Relaxed structures: In0.875Ga0.125As/In0.8125Al0.0625Ga0.125As0.25P0.75 on In0.875Al0.125As(001)

Each layer is strained to the substrate's lattice, and an alloy is one quasirandom cell.

Bulk In0.8125Al0.0625Ga0.125As0.25P0.75, strained in its (001) plane (1 Al, 4 As, 2 Ga, 13 In and 12 P atoms), relaxed in r2SCAN+rVV10:
32
Lattice="8.5334 0 0 0 8.5334 0 0 0 11.2858" pbc="T T T"
In 8.489 4.311 0.735
In 4.35 8.443 0.704
In 8.449 8.491 0.664
In 4.303 4.348 0.772
P 2.134 4.286 2.132
As 2.124 8.521 2.089
P 6.409 8.423 2.218
P 6.392 4.38 2.252
In 6.384 2.123 3.551
In 2.158 2.16 3.577
In 2.145 6.38 3.582
Ga 6.391 6.414 3.559
P 8.423 6.387 4.841
P 4.375 6.482 4.924
P 4.29 2.048 5.035
P 8.52 2.157 4.951
In 8.487 4.314 6.34
Ga 4.316 8.497 6.279
In 8.494 8.499 6.273
In 4.31 4.3 6.354
As 2.229 8.514 7.634
P 2.125 4.28 7.709
P 6.405 4.375 7.829
As 6.311 8.428 7.764
In 2.107 2.156 9.143
In 6.423 2.169 9.138
In 2.146 6.373 9.163
Al 6.387 6.354 9.169
P 4.376 6.37 10.492
P 8.423 6.386 10.471
P 8.514 2.147 10.599
As 4.28 2.152 10.627

A superlattice of the two layers (1 Al, 29 As, 6 Ga, 41 In and 19 P atoms), relaxed in r2SCAN:
96
Lattice="8.5334 0 0 0 8.5334 0 0 0 35.0296" pbc="T T T"
Ga 4.299 4.277 0.716
In 8.508 4.272 0.73
In 4.285 8.52 0.7
In 8.518 8.523 0.71
As 2.238 4.275 2.126
As 6.398 0.01 2.24
As 6.299 4.257 2.174
As 2.137 8.53 2.211
In 2.156 2.156 3.725
In 6.38 2.15 3.743
In 2.153 6.38 3.709
In 6.382 6.385 3.718
As 0.001 6.391 5.225
As 4.274 2.132 5.298
As 8.527 2.14 5.262
As 4.266 6.401 5.256
In 4.287 4.288 6.798
In 8.511 4.286 6.787
In 4.285 8.512 6.805
In 8.51 8.511 6.796
As 2.13 4.268 8.277
As 2.139 8.532 8.303
As 6.4 4.364 8.366
As 6.386 8.43 8.393
In 2.156 2.148 9.81
In 6.381 2.145 9.81
In 2.149 6.386 9.812
Ga 6.38 6.378 9.815
As 8.434 6.402 11.205
As 0.003 2.127 11.289
As 4.359 6.31 11.291
As 4.268 2.225 11.376
Ga 4.283 4.284 12.756
In 8.523 4.285 12.762
In 4.286 8.514 12.784
In 8.512 8.511 12.778
As 2.235 4.281 14.182
As 6.301 4.268 14.191
As 6.402 0.002 14.324
As 2.13 8.529 14.289
In 2.152 2.166 15.792
In 6.381 2.18 15.784
In 2.15 6.375 15.781
In 6.383 6.359 15.78
As 4.283 2.154 17.346
As 8.516 2.182 17.317
As 4.269 6.385 17.318
As 8.53 6.355 17.291
In 4.33 8.519 18.828
In 8.466 8.519 18.784
In 4.283 4.287 18.882
In 8.514 4.286 18.915
As 2.122 0.022 20.241
P 2.151 4.256 20.302
P 6.407 8.438 20.325
P 6.377 4.371 20.369
In 6.384 2.124 21.69
In 2.154 6.386 21.702
Ga 6.38 6.418 21.67
In 2.156 2.158 21.766
P 8.42 6.387 22.955
P 8.507 2.159 23.108
P 4.378 6.485 23.056
P 4.302 2.05 23.191
Ga 4.321 8.495 24.416
In 8.488 8.49 24.409
In 4.314 4.308 24.503
In 8.484 4.325 24.48
As 2.23 8.512 25.764
P 2.123 4.282 25.855
As 6.31 8.423 25.901
P 6.409 4.379 25.98
In 2.108 2.148 27.284
In 6.424 2.161 27.28
In 2.147 6.382 27.303
Al 6.387 6.362 27.312
P 4.379 6.377 28.63
P 8.422 6.409 28.609
P 8.515 2.124 28.743
As 4.282 2.145 28.774
In 8.488 4.313 30.115
In 4.352 8.437 30.145
In 8.445 8.484 30.137
In 4.311 4.354 30.191
P 2.116 4.302 31.507
P 6.418 4.379 31.646
As 2.141 8.505 31.555
P 6.388 8.412 31.695
In 2.156 2.201 32.962
In 6.384 2.154 32.981
In 2.138 6.339 33.03
Ga 6.395 6.368 33.009
P 8.423 6.388 34.316
P 0.007 2.139 34.352
P 4.267 2.248 34.433
P 4.373 6.285 34.375
